Relaxed structures: MgFBr

A uniaxial stress strained MgFBr along [1-100]. Positive strain is tensile. Indices refer to the conventional cell of the ordered crystal (P63/mmc). The atoms and the rest of the lattice relaxed, so that the only stress is the imposed one.

MgFBr (P63/mmc), unstable to distortion according to a learned potential, relaxed in r2SCAN (VASP):
{"group": "P6_3/mmc", "cell": {"a": 4.62, "c": 7.446}, "sites": [["Br", "2d", "1/3", "2/3", 0.75], ["F", "2a", 0, 0, 0], ["Mg", "2b", 0, 0, 0.25]]}

MgFBr (P63/mmc), unstable to distortion according to a learned potential, relaxed in PBEsol (VASP):
{"group": "P6_3/mmc", "cell": {"a": 4.614, "c": 7.477}, "sites": [["Br", "2d", "1/3", "2/3", 0.75], ["F", "2a", 0, 0, 0], ["Mg", "2b", 0, 0, 0.25]]}

MgFBr (P63/mmc), unstable to distortion according to a learned potential, relaxed in LAK (VASP):
{"group": "P6_3/mmc", "cell": {"a": 4.611, "c": 7.446}, "sites": [["Br", "2d", "1/3", "2/3", 0.75], ["F", "2a", 0, 0, 0], ["Mg", "2b", 0, 0, 0.25]]}

MgFBr (P63/mmc), -1.2% uniaxial strain along [1-100], relaxed in r2SCAN (VASP):
{"group": "Cmcm", "cell": {"a": 4.674, "b": 7.906, "c": 7.445}, "sites": [["Br", "4c", 0, 0.3392, 0.25], ["F", "4a", 0, 0, 0], ["Mg", "4c", 0, 0.0037, 0.25]]}

MgFBr (P63/mmc), -1.2% uniaxial strain along [1-100], relaxed in PBEsol (VASP):
{"group": "Cmcm", "cell": {"a": 4.668, "b": 7.896, "c": 7.476}, "sites": [["Br", "4c", 0, 0.3394, 0.25], ["F", "4a", 0, 0, 0], ["Mg", "4c", 0, 0.0039, 0.25]]}

MgFBr (P63/mmc), -1.2% uniaxial strain along [1-100], relaxed in LAK (VASP):
{"group": "Cmcm", "cell": {"a": 4.665, "b": 7.891, "c": 7.445}, "sites": [["Br", "4c", 0, 0.3394, 0.25], ["F", "4a", 0, 0, 0], ["Mg", "4c", 0, 0.004, 0.25]]}

MgFBr (P63/mmc), -1.2% uniaxial strain along [1-100], relaxed in optB88-vdW (CP2K):
{"group": "Cmcm", "cell": {"a": 4.742, "b": 8.025, "c": 7.588}, "sites": [["Br", "4c", 0, 0.3389, 0.25], ["F", "4a", 0, 0, 0], ["Mg", "4c", 0, 0.0035, 0.25]]}

MgFBr (P63/mmc), +1.2% uniaxial strain along [1-100], relaxed in r2SCAN (VASP):
{"group": "Cmcm", "cell": {"a": 4.57, "b": 8.099, "c": 7.444}, "sites": [["Br", "4c", 0, 0.328, 0.75], ["F", "4a", 0, 0, 0], ["Mg", "4c", 0, 0.0035, 0.25]]}

MgFBr (P63/mmc), +1.2% uniaxial strain along [1-100], relaxed in PBEsol (VASP):
{"group": "Cmcm", "cell": {"a": 4.561, "b": 8.087, "c": 7.475}, "sites": [["Br", "4c", 0, 0.3277, 0.75], ["F", "4a", 0, 0, 0], ["Mg", "4c", 0, 0.0038, 0.25]]}

MgFBr (P63/mmc), +1.2% uniaxial strain along [1-100], relaxed in LAK (VASP):
{"group": "Cmcm", "cell": {"a": 4.559, "b": 8.082, "c": 7.445}, "sites": [["Br", "4c", 0, 0.3278, 0.75], ["F", "4a", 0, 0, 0], ["Mg", "4c", 0, 0.0037, 0.25]]}

MgFBr (P63/mmc), +2.4% uniaxial strain along [1-100], relaxed in r2SCAN (VASP):
{"group": "Cmcm", "cell": {"a": 4.519, "b": 8.195, "c": 7.441}, "sites": [["Br", "4c", 0, 0.323, 0.75], ["F", "4a", 0, 0, 0], ["Mg", "4c", 0, 0.0071, 0.25]]}

MgFBr (P63/mmc), +2.4% uniaxial strain along [1-100], relaxed in PBEsol (VASP):
{"group": "Cmcm", "cell": {"a": 4.511, "b": 8.183, "c": 7.471}, "sites": [["Br", "4c", 0, 0.3223, 0.75], ["F", "4a", 0, 0, 0], ["Mg", "4c", 0, 0.0076, 0.25]]}

MgFBr (P63/mmc), +2.4% uniaxial strain along [1-100], relaxed in LAK (VASP):
{"group": "Cmcm", "cell": {"a": 4.508, "b": 8.178, "c": 7.441}, "sites": [["Br", "4c", 0, 0.3225, 0.75], ["F", "4a", 0, 0, 0], ["Mg", "4c", 0, 0.0075, 0.25]]}

MgFBr (P63/mmc), +2.4% uniaxial strain along [1-100], relaxed in optB88-vdW (CP2K):
{"group": "Cmcm", "cell": {"a": 4.576, "b": 8.317, "c": 7.585}, "sites": [["Br", "4c", 0, 0.322, 0.75], ["F", "4a", 0, 0, 0], ["Mg", "4c", 0, 0.0071, 0.25]]}

MgFBr (P63/mmc), +2.4% uniaxial strain along [1-100], other dimensions held, relaxed in r2SCAN (VASP):
{"group": "Cmcm", "cell": {"a": 4.62, "b": 8.195, "c": 7.446}, "sites": [["Br", "4c", 0, 0.3281, 0.75], ["F", "4a", 0, 0, 0], ["Mg", "4c", 0, 0.0039, 0.25]]}

MgFBr (P63/mmc), +2.4% uniaxial strain along [1-100], other dimensions held, relaxed in PBEsol (VASP):
{"group": "Cmcm", "cell": {"a": 4.614, "b": 8.183, "c": 7.476}, "sites": [["Br", "4c", 0, 0.3276, 0.75], ["F", "4a", 0, 0, 0], ["Mg", "4c", 0, 0.0043, 0.25]]}

MgFBr (P63/mmc), +2.4% uniaxial strain along [1-100], other dimensions held, relaxed in LAK (VASP):
{"group": "Cmcm", "cell": {"a": 4.611, "b": 8.178, "c": 7.446}, "sites": [["Br", "4c", 0, 0.3277, 0.75], ["F", "4a", 0, 0, 0], ["Mg", "4c", 0, 0.0044, 0.25]]}

MgFBr (P63/mmc), +2.4% uniaxial strain along [1-100], other dimensions held, relaxed in optB88-vdW (CP2K):
{"group": "Cmcm", "cell": {"a": 4.689, "b": 8.317, "c": 7.588}, "sites": [["Br", "4c", 0, 0.3243, 0.75], ["F", "4a", 0, 0, 0], ["Mg", "4c", 0, 0.0098, 0.25]]}
